Relaxed point defects in GaGeO3 (P-31m)

Each is one defect in a periodic cell, named by the atoms that it adds and removes. Nearby atoms may have rearranged, and its site needn't be the most stable one. Unless it was free, the lattice is the bulk crystal's, which may come from another functional.

N in place of one O atom (Ga16Ge16NO47, charge -1), loosely relaxed in r2SCAN:
80
Lattice="-4.956 -8.5841 0 -9.912 0 0 0 0 -11.69" pbc="T T T"
Ga -12.404 -7.197 -11.623
Ga -7.448 -1.394 -11.625
O -10.699 -7.102 -10.594
O -5.809 -7.117 -10.597
O -8.272 -5.762 -10.604
O -3.326 -5.71 -10.599
O -10.699 -4.295 -10.598
O -5.742 -4.297 -10.599
O -8.284 -2.878 -10.598
O -3.318 -2.825 -10.601
O -5.742 -1.486 -10.594
O -0.851 -1.471 -10.6
O -3.269 -0.004 -10.603
N -8.138 -0.004 -10.532
Ge -7.426 -4.311 -9.98
Ge -2.471 -4.277 -9.979
Ge -9.839 -0.002 -10.017
Ge -4.955 -0.002 -9.981
Ge -7.438 -4.296 -7.574
Ge -2.482 -4.29 -7.575
Ge -4.959 -0.002 -7.576
Ge -0.026 -0.002 -7.614
O -9.076 -7.126 -6.936
O -4.131 -7.136 -6.929
O -11.553 -5.75 -6.944
O -6.599 -5.753 -6.935
O -9.123 -4.292 -6.94
O -4.166 -4.293 -6.94
O -6.598 -2.837 -6.943
O -1.644 -2.834 -6.933
O -9.085 -1.451 -6.929
O -4.118 -1.461 -6.936
O -6.636 -0.001 -6.932
O -1.695 0 -6.915
Ga -12.402 -7.158 -5.856
Ga -7.446 -1.428 -5.855
Ga -7.438 -7.157 -5.838
Ga -9.919 -5.723 -5.846
Ga -4.96 -5.732 -5.847
Ga -9.916 -2.853 -5.846
Ga -4.963 -2.862 -5.845
Ga -2.481 -1.428 -5.837
O -10.763 -7.124 -4.753
O -3.322 -5.75 -4.756
O -10.71 -4.291 -4.752
O -5.754 -4.295 -4.752
O -8.279 -2.834 -4.753
O -5.806 -1.46 -4.754
O -5.805 -7.121 -4.737
O -8.282 -5.748 -4.747
O -3.327 -2.837 -4.745
O -0.848 -1.463 -4.737
O -8.229 -0.001 -4.748
O -3.282 0 -4.748
Ge -7.437 -4.29 -4.116
Ge -2.481 -4.296 -4.115
Ge -4.965 0 -4.118
Ge -0.002 0 -4.113
Ge -12.393 -4.317 -1.708
Ge -7.436 -4.275 -1.708
Ge -9.896 -0.002 -1.714
Ge -4.941 -0.003 -1.723
O -9.046 -7.123 -1.118
O -4.115 -7.101 -1.141
O -11.56 -5.775 -1.079
O -6.595 -5.741 -1.103
O -9.131 -4.297 -1.114
O -4.176 -4.293 -1.112
O -11.553 -2.852 -1.102
O -6.605 -2.816 -1.079
O -9.071 -1.49 -1.142
O -4.089 -1.468 -1.12
O -6.609 -0.002 -1.12
O -1.677 -0.003 -1.107
Ga -7.421 -7.16 0
Ga -9.909 -5.728 -0.017
Ga -4.953 -5.737 -0.001
Ga -9.91 -2.854 -0.002
Ga -4.953 -2.861 -0.017
Ga -2.465 -1.431 0

N in place of one O atom (Ga16Ge16NO47, charge +1), loosely relaxed in r2SCAN:
80
Lattice="-4.956 -8.5841 0 -9.912 0 0 0 0 -11.69" pbc="T T T"
Ga -7.482 -7.125 -11.688
Ga -4.896 -2.896 -11.683
Ga -2.489 -1.434 -11.662
Ga -7.211 -1.511 -11.577
Ga -9.942 -2.885 -11.489
N -8.552 -0.197 -11.154
O -8.23 -8.567 -10.592
O -10.841 -7.194 -10.65
O -5.85 -7.108 -10.623
O -13.248 -5.846 -10.64
O -8.326 -5.754 -10.582
O -5.753 -4.305 -10.605
O -3.304 -2.894 -10.592
O -8.244 -2.839 -10.552
O -10.733 -4.36 -10.542
O -5.7 -1.502 -10.49
O -0.962 -1.509 -10.462
Ge -12.437 -4.383 -9.955
Ge -0.105 -0.003 -9.977
Ge -9.893 -8.545 -9.936
Ge -7.425 -4.337 -9.943
Ge -14.833 -8.575 -7.56
Ge -9.9 -8.576 -7.554
Ge -12.39 -4.32 -7.558
Ge -7.407 -4.311 -7.547
O -11.536 -2.852 -6.968
O -9.047 -1.46 -6.957
O -4.106 -1.464 -6.958
O -1.653 -0.004 -6.954
O -14.001 -7.125 -6.926
O -9.047 -7.125 -6.934
O -11.528 -5.766 -6.932
O -6.561 -5.767 -6.93
O -9.098 -4.306 -6.947
O -4.156 -4.305 -6.926
O -6.574 -2.844 -6.94
O -6.633 -0.002 -6.941
Ga -9.898 -2.879 -5.876
Ga -7.41 -1.442 -5.85
Ga -2.467 -1.445 -5.883
Ga -12.365 -7.155 -5.826
Ga -7.414 -7.16 -5.848
Ga -9.893 -5.73 -5.837
Ga -4.937 -5.723 -5.817
Ga -4.94 -2.869 -5.843
O -10.684 -4.295 -4.757
O -8.271 -2.83 -4.756
O -3.302 -2.829 -4.763
O -10.744 -1.488 -4.768
O -5.777 -1.464 -4.756
O -3.237 -0.014 -4.769
O -10.73 -7.137 -4.743
O -5.781 -7.139 -4.737
O -13.209 -5.752 -4.73
O -8.256 -5.759 -4.744
O -5.741 -4.294 -4.732
O -8.206 -0.016 -4.734
Ge -9.9 -0.036 -4.179
Ge -12.367 -4.28 -4.131
Ge -7.431 -4.29 -4.127
Ge -4.918 -0.013 -4.14
Ge -5.081 -8.395 -1.8
Ge -7.468 -4.274 -1.718
Ge -12.348 -4.234 -1.728
Ge -4.91 -0.009 -1.75
O -4.172 -6.951 -1.306
O -6.707 -8.546 -1.101
O -9.095 -7.098 -1.104
O -11.542 -5.734 -1.132
O -6.631 -5.73 -1.092
O -4.123 -4.265 -1.102
O -11.469 -2.792 -1.054
O -6.578 -2.832 -1.089
O -4.097 -1.465 -1.072
O -6.597 -0.076 -1.142
O -9.132 -4.196 -1.035
O -9.124 -0.98 -0.626
Ga -12.435 -7.188 -0.193
Ga -9.955 -5.73 -0.001
Ga -4.971 -5.708 -0.028

N in place of one O atom (Ga16Ge16NO47, atomic moments summing to 0.7 μB), loosely relaxed in r2SCAN:
80
Lattice="-4.956 -8.5841 0 -9.912 0 0 0 0 -11.69" pbc="T T T"
Ga -4.958 -5.726 -11.674
Ga -9.912 -2.856 -11.676
N -8.268 0.001 -10.675
O -8.219 -8.583 -10.604
O -10.74 -7.121 -10.587
O -5.834 -7.11 -10.576
O -8.282 -5.755 -10.596
O -3.316 -5.732 -10.598
O -10.706 -4.292 -10.594
O -5.749 -4.291 -10.594
O -8.271 -2.85 -10.599
O -3.327 -2.826 -10.595
O -5.78 -1.462 -10.59
O -0.878 -1.474 -10.577
Ge -7.433 -4.303 -9.971
Ge -2.479 -4.279 -9.972
Ge -4.939 0.001 -9.977
Ge -0.055 0 -9.949
Ge -12.387 -4.29 -7.559
Ge -7.431 -4.296 -7.561
Ge -4.95 -0.003 -7.558
Ge -0.004 -0.003 -7.559
O -14.025 -7.128 -6.939
O -9.066 -7.125 -6.941
O -11.544 -5.753 -6.943
O -6.587 -5.756 -6.938
O -9.116 -4.293 -6.937
O -4.16 -4.293 -6.937
O -11.543 -2.833 -6.933
O -6.589 -2.836 -6.939
O -9.068 -1.461 -6.939
O -4.109 -1.465 -6.94
O -6.642 -0.003 -6.949
O -1.686 -0.002 -6.932
Ga -12.386 -7.155 -5.848
Ga -7.433 -7.154 -5.842
Ga -9.91 -5.724 -5.845
Ga -4.952 -5.723 -5.843
Ga -9.908 -2.865 -5.839
Ga -4.953 -2.864 -5.842
Ga -7.431 -1.433 -5.844
Ga -2.477 -1.434 -5.839
O -10.752 -7.128 -4.755
O -5.795 -1.459 -4.754
O -8.225 -0.001 -4.751
O -3.266 -0.001 -4.75
O -5.794 -7.126 -4.749
O -13.228 -5.754 -4.749
O -8.274 -5.752 -4.749
O -10.703 -4.295 -4.747
O -5.748 -4.294 -4.748
O -8.273 -2.833 -4.745
O -3.319 -2.834 -4.745
O -10.75 -1.461 -4.747
Ge -12.388 -4.295 -4.121
Ge -7.432 -4.294 -4.119
Ge -9.908 -0.001 -4.122
Ge -4.951 -0.001 -4.127
Ge -9.9 -8.583 -1.733
Ge -4.964 -8.581 -1.734
Ge -7.435 -4.293 -1.723
Ge -2.479 -4.292 -1.724
O -9.067 -7.118 -1.105
O -4.126 -7.128 -1.091
O -11.541 -5.75 -1.101
O -6.59 -5.748 -1.095
O -9.119 -4.284 -1.099
O -4.162 -4.298 -1.097
O -11.547 -2.837 -1.094
O -6.587 -2.833 -1.102
O -4.109 -1.464 -1.107
O -9.083 -1.45 -1.086
O -6.622 0 -1.122
O -1.684 0.001 -1.093
Ga -12.37 -7.141 -0.008
Ga -7.44 -7.148 -0.009
Ga -9.907 -5.716 -0.004
Ga -4.95 -2.867 -0.006
Ga -7.41 -1.442 -0.006
Ga -2.484 -1.434 -0.009

Ti in place of one Ge atom (Ga16Ge15O48Ti), loosely relaxed in r2SCAN:
80
Lattice="-4.956 -8.5841 0 -9.912 0 0 0 0 -11.69" pbc="T T T"
O -10.746 -7.125 -10.608
O -5.822 -7.081 -10.597
O -13.23 -5.752 -10.617
O -8.277 -5.745 -10.608
O -10.709 -4.3 -10.609
O -5.752 -4.288 -10.607
O -8.276 -2.831 -10.613
O -3.322 -2.839 -10.608
O -10.781 -1.508 -10.598
O -5.788 -1.459 -10.609
O -8.172 0 -10.599
O -3.27 -0.001 -10.616
Ti -9.91 -0.003 -10.108
Ge -12.392 -4.297 -9.97
Ge -7.435 -4.288 -9.969
Ge -4.95 0 -9.97
Ge -4.957 -8.582 -7.568
Ge -7.433 -4.292 -7.556
Ge -2.478 -4.291 -7.556
Ge -4.956 0.001 -7.555
O -11.593 -8.583 -6.928
O -6.636 -8.583 -6.86
O -9.068 -7.125 -6.935
O -4.116 -7.128 -6.86
O -11.549 -5.752 -6.936
O -6.593 -5.748 -6.928
O -9.119 -4.288 -6.936
O -4.163 -4.293 -6.935
O -6.594 -2.831 -6.936
O -1.638 -2.835 -6.928
O -9.073 -1.453 -6.861
O -4.111 -1.458 -6.936
Ga -12.394 -7.154 -5.826
Ga -7.431 -7.156 -5.825
Ga -9.912 -5.721 -5.849
Ga -4.955 -5.726 -5.825
Ga -9.911 -2.855 -5.827
Ga -4.956 -2.86 -5.848
Ga -7.439 -1.428 -5.826
Ga -2.474 -1.427 -5.826
O -10.756 -7.117 -4.743
O -5.809 -7.106 -4.695
O -8.282 -5.753 -4.744
O -3.316 -5.743 -4.728
O -10.7 -4.294 -4.745
O -5.744 -4.288 -4.744
O -8.273 -2.838 -4.727
O -3.326 -2.827 -4.743
O -5.799 -1.464 -4.745
O -0.852 -1.476 -4.697
O -8.207 0.001 -4.697
O -3.279 0.001 -4.728
Ge -9.921 -8.583 -4.131
Ge -7.43 -4.298 -4.131
Ge -2.474 -4.283 -4.131
Ge 0 0.001 -4.139
Ge -9.91 -0.001 -1.757
Ge -12.387 -4.29 -1.741
Ge -7.43 -4.296 -1.74
Ge -4.958 -0.001 -1.741
O -14.032 -7.139 -1.078
O -9.074 -7.124 -1.113
O -6.588 -5.755 -1.113
O -11.54 -5.748 -1.115
O -9.115 -4.3 -1.112
O -4.159 -4.286 -1.113
O -11.545 -2.832 -1.115
O -6.585 -2.839 -1.112
O -4.118 -1.463 -1.115
O -9.075 -1.447 -1.076
O -6.642 -0.001 -1.115
O -1.667 0 -1.077
Ga -12.368 -7.142 -0.029
Ga -7.452 -7.143 -0.027
Ga -9.91 -5.724 -0.01
Ga -4.954 -5.701 -0.027
Ga -9.911 -2.886 -0.027
Ga -4.954 -2.863 -0.01
Ga -7.411 -1.442 -0.028
Ga -2.496 -1.443 -0.029

Ti in place of one Ge atom (Ga16Ge15O48Ti, charge +2), loosely relaxed in r2SCAN:
80
Lattice="-4.956 -8.5841 0 -9.912 0 0 0 0 -11.69" pbc="T T T"
Ga -5.046 -5.752 -11.619
Ga -10.001 -2.836 -11.631
O -5.927 -1.432 -10.651
O -10.884 -7.15 -10.646
O -6.063 -7.087 -10.561
O -3.365 -5.803 -10.619
O -8.384 -5.716 -10.606
O -10.794 -4.291 -10.626
O -5.836 -4.291 -10.62
O -3.428 -2.864 -10.607
O -8.324 -2.777 -10.62
O -1.104 -1.495 -10.579
O -3.318 0 -10.53
Ge -7.519 -4.264 -9.974
Ge -2.562 -4.315 -9.974
Ge -5.071 -0.001 -9.981
Ti -1.188 -0.004 -9.557
O -9.349 -0.015 -9.156
Ge -12.282 -4.322 -7.578
Ge -7.328 -4.267 -7.578
Ge -4.924 -0.007 -7.576
Ge -9.51 -0.006 -7.403
O -1.452 -0.003 -7.359
O -8.957 -7.144 -7.029
O -6.457 -5.747 -7.012
O -11.413 -2.845 -7.003
O -4.001 -1.452 -7.027
O -13.809 -7.059 -6.892
O -11.421 -5.753 -6.927
O -9.001 -4.293 -6.93
O -4.045 -4.298 -6.931
O -6.467 -2.839 -6.921
O -8.852 -1.536 -6.885
O -6.556 -0.005 -6.856
Ga -7.322 -7.141 -5.973
Ga -2.369 -1.456 -5.962
Ga -9.785 -5.721 -5.871
Ga -4.831 -2.872 -5.868
Ga -4.843 -5.702 -5.839
Ga -9.797 -2.891 -5.831
Ga -12.24 -7.127 -5.744
Ga -7.284 -1.465 -5.735
O -5.701 -7.188 -4.892
O -10.655 -1.404 -4.887
O -3.12 -0.004 -4.876
O -8.147 -5.789 -4.814
O -3.194 -2.807 -4.808
O -10.587 -7.114 -4.741
O -13.132 -5.746 -4.706
O -10.601 -4.292 -4.74
O -5.645 -4.306 -4.741
O -8.174 -2.85 -4.701
O -5.628 -1.475 -4.737
O -8.131 -0.004 -4.686
Ge -4.779 -0.002 -4.17
Ge -12.294 -4.26 -4.146
Ge -7.337 -4.339 -4.143
Ge -9.838 -0.002 -4.122
Ge -7.494 -4.344 -1.778
Ge -2.541 -4.247 -1.776
Ge -5.025 0 -1.774
Ge -0.103 0 -1.673
O -11.561 -5.708 -1.197
O -6.606 -2.883 -1.196
O -6.747 -0.001 -1.151
O -6.764 -8.582 -1.137
O -9.188 -7.127 -1.089
O -6.633 -5.777 -1.122
O -4.199 -4.34 -1.099
O -9.154 -4.25 -1.102
O -1.68 -2.81 -1.131
O -4.231 -1.461 -1.093
O -4.201 -7.212 -0.908
O -9.154 -1.385 -0.929
Ga -12.385 -7.036 -0.169
Ga -7.429 -1.55 -0.174
Ga -7.562 -7.11 -0.088
Ga -2.605 -1.474 -0.097
Ga -9.975 -5.67 -0.023
Ga -5.02 -2.916 -0.024

Ti in place of one Ge atom (Ga16Ge15O48Ti, charge +1, atomic moments summing to 0.8 μB), loosely relaxed in r2SCAN:
80
Lattice="-4.956 -8.5841 0 -9.912 0 0 0 0 -11.69" pbc="T T T"
O -13.159 -8.583 -10.593
O -10.754 -7.126 -10.603
O -5.808 -7.107 -10.59
O -3.322 -5.755 -10.609
O -8.272 -5.748 -10.603
O -10.708 -4.292 -10.604
O -5.752 -4.293 -10.603
O -8.279 -2.826 -10.606
O -3.318 -2.834 -10.603
O -5.795 -1.456 -10.604
O -0.855 -1.48 -10.593
O -3.265 0 -10.609
Ti -9.91 -0.003 -10.053
Ge -9.906 -8.583 -9.973
Ge -7.436 -4.286 -9.97
Ge -2.48 -4.297 -9.973
Ge -12.388 -4.291 -7.565
Ge -7.432 -4.293 -7.567
Ge -4.957 0 -7.565
Ge -9.911 -0.001 -7.356
O -9.071 -7.126 -6.934
O -4.098 -7.098 -6.942
O -11.547 -5.75 -6.936
O -6.59 -5.752 -6.931
O -9.115 -4.292 -6.932
O -4.16 -4.291 -6.935
O -6.592 -2.836 -6.932
O -1.635 -2.833 -6.929
O -9.052 -1.488 -6.943
O -4.114 -1.459 -6.936
O -6.64 0 -6.929
O -1.716 0.001 -6.943
Ga -12.361 -7.146 -5.825
Ga -7.453 -7.132 -5.825
Ga -9.912 -5.723 -5.845
Ga -4.964 -5.695 -5.825
Ga -9.919 -2.889 -5.823
Ga -4.955 -2.861 -5.845
Ga -2.497 -1.451 -5.825
Ga -7.405 -1.437 -5.823
O -5.791 -7.136 -4.771
O -0.834 -1.446 -4.772
O -8.241 0 -4.772
O -10.744 -7.122 -4.738
O -3.326 -5.761 -4.745
O -8.281 -5.742 -4.738
O -10.709 -4.302 -4.74
O -5.753 -4.283 -4.738
O -8.282 -2.822 -4.741
O -3.327 -2.84 -4.738
O -5.787 -1.46 -4.739
O -3.259 0 -4.745
Ge -9.903 -8.583 -4.12
Ge -7.437 -4.284 -4.117
Ge -2.482 -4.299 -4.12
Ge 0.001 0.001 -4.11
Ge -12.386 -4.287 -1.732
Ge -7.43 -4.298 -1.734
Ge -9.911 0 -1.724
Ge -4.961 0 -1.732
O -9.08 -7.124 -1.107
O -4.119 -7.134 -1.079
O -6.586 -5.759 -1.11
O -11.539 -5.743 -1.11
O -9.112 -4.302 -1.107
O -4.157 -4.281 -1.108
O -6.584 -2.843 -1.107
O -1.63 -2.825 -1.111
O -9.073 -1.451 -1.078
O -4.124 -1.462 -1.11
O -6.649 0 -1.111
O -1.673 0.001 -1.079
Ga -12.367 -7.135 -0.029
Ga -7.459 -7.143 -0.028
Ga -9.911 -5.723 -0.003
Ga -4.951 -5.695 -0.028
Ga -9.908 -2.889 -0.029
Ga -4.955 -2.862 -0.004
Ga -7.411 -1.447 -0.028
Ga -2.504 -1.441 -0.03

Sb in place of one Ge atom (Ga16Ge15O48Sb, charge -1), loosely relaxed in r2SCAN:
80
Lattice="-4.956 -8.5841 0 -9.912 0 0 0 0 -11.69" pbc="T T T"
Ga -12.337 -7.159 -11.669
Ga -7.452 -7.107 -11.664
Ga -4.986 -5.682 -11.665
Ga -9.945 -2.904 -11.665
Ga -2.499 -1.481 -11.669
Ga -7.382 -1.422 -11.665
O -10.66 -7.096 -10.663
O -8.346 -5.687 -10.661
O -10.73 -4.39 -10.666
O -5.77 -4.198 -10.661
O -3.395 -2.901 -10.664
O -5.703 -1.485 -10.665
O -13.23 -5.75 -10.613
O -8.276 -2.833 -10.61
O -3.271 -0.002 -10.612
O -12.763 -8.578 -10.449
O -6.003 -6.764 -10.444
O -1.06 -1.829 -10.447
Sb -9.913 -0.004 -10.19
Ge -7.427 -4.303 -10.003
Ge -2.473 -4.282 -10.004
Ge -4.966 0.001 -10.004
Ge -4.957 -8.581 -7.567
Ge -7.427 -4.303 -7.589
Ge -2.472 -4.281 -7.589
Ge -4.968 0 -7.589
O -9.073 -7.13 -6.952
O -11.55 -5.746 -6.953
O -9.112 -4.291 -6.952
O -4.156 -4.292 -6.952
O -6.595 -2.838 -6.952
O -4.116 -1.454 -6.953
O -11.597 -8.583 -6.929
O -6.643 -8.583 -6.886
O -4.112 -7.121 -6.885
O -6.59 -5.752 -6.927
O -1.635 -2.832 -6.929
O -9.068 -1.46 -6.889
Ga -9.912 -5.722 -5.872
Ga -4.956 -2.861 -5.872
Ga -12.394 -7.151 -5.838
Ga -7.433 -7.158 -5.837
Ga -4.952 -5.725 -5.837
Ga -9.908 -2.858 -5.84
Ga -7.438 -1.432 -5.84
Ga -2.477 -1.426 -5.839
O -10.755 -7.117 -4.761
O -8.282 -5.754 -4.761
O -10.699 -4.294 -4.763
O -5.744 -4.288 -4.761
O -3.326 -2.828 -4.761
O -5.799 -1.465 -4.763
O -5.803 -7.116 -4.707
O -3.315 -5.742 -4.746
O -8.272 -2.84 -4.747
O -10.758 -1.467 -4.71
O -8.218 -0.001 -4.709
O -3.281 0 -4.746
Ge -7.429 -4.3 -4.132
Ge -2.472 -4.282 -4.134
Ge -4.967 0 -4.134
Ge 0 0 -4.105
Ge -7.441 -4.28 -1.759
Ge -2.486 -4.307 -1.76
Ge -4.94 -0.001 -1.759
Ge -9.911 -0.002 -1.675
O -9.033 -7.123 -1.171
O -11.559 -5.785 -1.176
O -9.138 -4.265 -1.17
O -4.183 -4.321 -1.173
O -1.645 -2.851 -1.154
O -6.606 -2.802 -1.17
O -4.078 -1.465 -1.175
O -6.621 0 -1.153
O -6.6 -5.736 -1.148
O -4.122 -7.14 -1.008
O -9.076 -1.449 -1.009
O -1.669 -0.001 -1.009
Ga -9.91 -5.724 -0.118
Ga -4.957 -2.862 -0.118

Sb in place of one Ge atom (Ga16Ge15O48Sb, atomic moments summing to 0.8 μB), relaxed in r2SCAN:
80
Lattice="-4.956 -8.5841 0 -9.912 0 0 0 0 -11.69" pbc="T T T"
O -10.701 -7.116 -10.629
O -13.234 -5.761 -10.607
O -8.307 -5.714 -10.627
O -10.721 -4.343 -10.628
O -5.764 -4.247 -10.626
O -3.353 -2.874 -10.629
O -8.279 -2.826 -10.606
O -5.745 -1.47 -10.628
O -3.261 -0.002 -10.607
O -12.909 -8.583 -10.517
O -5.929 -6.897 -10.516
O -0.979 -1.695 -10.518
Sb -9.908 -0.004 -10.06
Ge -12.392 -4.299 -9.981
Ge -7.435 -4.287 -9.979
Ge -4.948 -0.001 -9.981
Ge -9.92 -8.583 -7.572
Ge -7.43 -4.298 -7.572
Ge -2.474 -4.284 -7.572
Ge -4.958 -8.58 -7.463
O -11.599 -8.582 -6.928
O -6.66 -8.582 -6.899
O -9.073 -7.128 -6.94
O -4.105 -7.107 -6.899
O -6.59 -5.753 -6.927
O -11.55 -5.746 -6.94
O -9.114 -4.289 -6.94
O -4.158 -4.29 -6.94
O -6.596 -2.835 -6.94
O -1.635 -2.829 -6.928
O -9.061 -1.472 -6.901
O -4.116 -1.454 -6.94
Ga -9.912 -5.721 -5.859
Ga -4.957 -2.859 -5.859
Ga -12.383 -7.146 -5.826
Ga -7.443 -7.148 -5.826
Ga -4.955 -5.712 -5.826
Ga -9.912 -2.868 -5.827
Ga -7.427 -1.434 -5.827
Ga -2.487 -1.433 -5.826
O -13.183 -8.583 -4.728
O -8.229 -8.583 -4.737
O -10.752 -7.117 -4.748
O -5.8 -7.122 -4.727
O -8.283 -5.748 -4.748
O -3.32 -5.748 -4.737
O -10.703 -4.296 -4.75
O -5.747 -4.284 -4.749
O -8.277 -2.832 -4.735
O -3.328 -2.83 -4.748
O -5.796 -1.462 -4.75
O -0.842 -1.458 -4.728
Ge -9.916 -8.582 -4.129
Ge -4.956 -8.582 -4.108
Ge -7.433 -4.293 -4.128
Ge -2.477 -4.287 -4.129
Ge -12.391 -4.299 -1.745
Ge -7.435 -4.289 -1.744
Ge -9.91 -0.002 -1.707
Ge -4.948 -0.002 -1.746
O -9.056 -7.123 -1.136
O -11.547 -5.765 -1.137
O -6.592 -5.748 -1.136
O -9.125 -4.285 -1.134
O -4.169 -4.302 -1.136
O -11.549 -2.84 -1.138
O -6.593 -2.824 -1.134
O -4.1 -1.465 -1.138
O -6.632 -0.002 -1.138
O -14.038 -7.151 -1.018
O -9.081 -1.437 -1.017
O -1.654 -0.001 -1.018
Ga -12.346 -7.148 -0.01
Ga -7.458 -7.123 -0.007
Ga -9.909 -5.724 -0.046
Ga -4.969 -5.686 -0.007
Ga -9.927 -2.901 -0.008
Ga -4.954 -2.864 -0.046
Ga -2.503 -1.465 -0.01
Ga -7.39 -1.437 -0.008

Sb in place of one Ge atom (Ga32Ge31O96Sb, charge +1), loosely relaxed in r2SCAN:
160
Lattice="9.912 8.5841 0 -9.912 8.5841 0 0 8.5841 11.69" pbc="T T T"
Ga 0.001 5.734 0.001
Ga -2.478 7.154 0.005
Ga 2.482 7.155 0.012
Ga -2.477 10.015 0.004
Ga 2.483 10.014 0.012
Ga 0.001 11.435 -0.001
Ga 4.946 11.45 -0.001
O 1.629 2.819 1.08
O -0.79 4.294 1.08
O -3.315 5.748 1.097
O 1.638 5.744 1.093
O -5.793 7.124 1.08
O -0.841 7.128 1.095
O 4.123 7.128 1.095
O -8.147 8.585 1.095
O -3.272 8.585 1.097
O 1.686 8.584 1.101
O 6.657 8.584 1.082
O -5.794 10.045 1.079
O -0.84 10.04 1.095
O 4.122 10.041 1.096
O 9.031 10.112 1.097
O -3.316 11.42 1.096
O 1.638 11.425 1.093
O 6.59 11.42 1.081
O -5.756 12.87 1.09
O -0.79 12.874 1.081
O 4.156 12.882 1.091
O -3.323 14.332 1.081
O 1.63 14.349 1.081
O -0.881 15.641 1.097
Ge -2.472 4.288 1.715
Ge 2.472 4.281 1.717
Ge -4.959 8.585 1.714
Ge 0.001 8.584 1.724
Ge 4.97 8.585 1.719
Ge -2.473 12.88 1.715
Ge 2.473 12.887 1.717
Sb 0.001 17.169 1.823
Ge -4.965 8.584 4.122
Ge -0.001 8.583 4.121
Ge 4.957 8.584 4.123
Ge -7.437 12.875 4.121
Ge -2.471 12.884 4.123
Ge 2.475 12.877 4.122
Ge 7.441 12.868 4.123
Ge -0.002 17.167 4.4
O -1.635 5.746 4.749
O -4.118 7.127 4.744
O 0.842 7.126 4.748
O -1.685 8.583 4.745
O 3.272 8.584 4.742
O -4.118 10.041 4.745
O 0.841 10.04 4.748
O -1.636 11.421 4.748
O 3.317 11.418 4.741
O -4.157 12.88 4.745
O 5.755 12.872 4.745
O -6.594 14.334 4.741
O 0.863 15.673 4.747
O -1.728 17.168 4.749
O 0.863 18.663 4.747
O 0.792 4.293 4.754
O 5.798 10.042 4.753
O -6.592 11.419 4.751
O 8.28 11.41 4.766
O 0.792 12.876 4.754
O -1.632 14.342 4.766
O 3.32 14.334 4.751
O -4.113 15.71 4.753
O 3.263 17.168 4.762
Ga 0 5.732 5.843
Ga -2.48 7.154 5.835
Ga 2.478 7.154 5.837
Ga -2.48 10.012 5.835
Ga 2.478 10.014 5.837
Ga -4.947 11.449 5.837
Ga -0.001 11.436 5.841
Ga 4.948 11.448 5.838
Ga -4.964 14.303 5.838
Ga 4.965 14.303 5.836
Ga -0.003 14.277 5.875
Ga -2.503 15.72 5.876
Ga 2.506 15.724 5.872
Ga -2.504 18.616 5.876
Ga 2.506 18.612 5.871
Ga -0.003 20.059 5.873
O -0.845 7.126 6.939
O -3.265 8.583 6.937
O 1.687 8.584 6.938
O -0.845 10.043 6.939
O 4.111 10.043 6.935
O -3.321 11.41 6.936
O 1.636 11.415 6.937
O -5.747 12.874 6.933
O 4.165 12.877 6.933
O -8.275 14.337 6.938
O 6.591 14.341 6.937
O -5.801 15.708 6.935
O -0.831 15.73 6.917
O 4.126 15.705 6.95
O 1.663 17.169 6.915
O -0.831 18.608 6.917
O 4.125 18.631 6.95
O 6.581 11.426 6.952
O -0.796 12.864 6.954
O -3.33 14.326 6.952
O 1.636 14.335 6.951
O -3.272 17.168 6.953
O 1.636 20.001 6.951
O -0.796 21.472 6.954
Ge 0.001 8.585 7.549
Ge -7.429 12.883 7.561
Ge -2.485 12.864 7.569
Ge 2.483 12.869 7.561
Ge 7.427 12.887 7.569
Ge -4.967 17.168 7.563
Ge 0.002 17.169 7.61
Ge 4.968 17.168 7.566
Ge 0.001 8.584 9.948
Ge -2.481 12.887 9.963
Ge 2.487 12.891 9.956
Ge -4.943 17.167 9.962
Ge 0.002 17.169 9.999
Ge 4.938 17.167 9.96
Ge 2.489 21.446 9.957
Ge -2.482 21.45 9.963
O 0.835 10.028 10.617
O -1.635 11.418 10.572
O 3.332 11.43 10.575
O -4.163 12.875 10.591
O 0.799 12.891 10.575
O 5.749 12.877 10.59
O -6.579 14.323 10.576
O -1.634 14.34 10.591
O 3.321 14.345 10.592
O -9.076 15.725 10.619
O -4.108 15.708 10.591
O 0.849 15.709 10.597
O 5.784 15.706 10.577
O -6.638 17.168 10.571
O -1.687 17.169 10.595
O 3.262 17.168 10.597
O 8.245 17.168 10.62
O -4.109 18.627 10.591
O 0.85 18.628 10.597
O 5.783 18.629 10.578
O -1.634 19.997 10.59
O 3.322 19.992 10.592
O 0.801 21.446 10.575
O -1.634 22.917 10.573
Ga 0.005 11.477 11.645
Ga -7.405 15.717 11.647
Ga 7.404 15.723 11.647
Ga -7.406 18.619 11.645
Ga 7.404 18.612 11.648
Ga 0.007 22.859 11.648
Ga -4.943 14.302 11.688
Ga 4.946 14.302 11.688
Ga -4.943 20.034 11.687
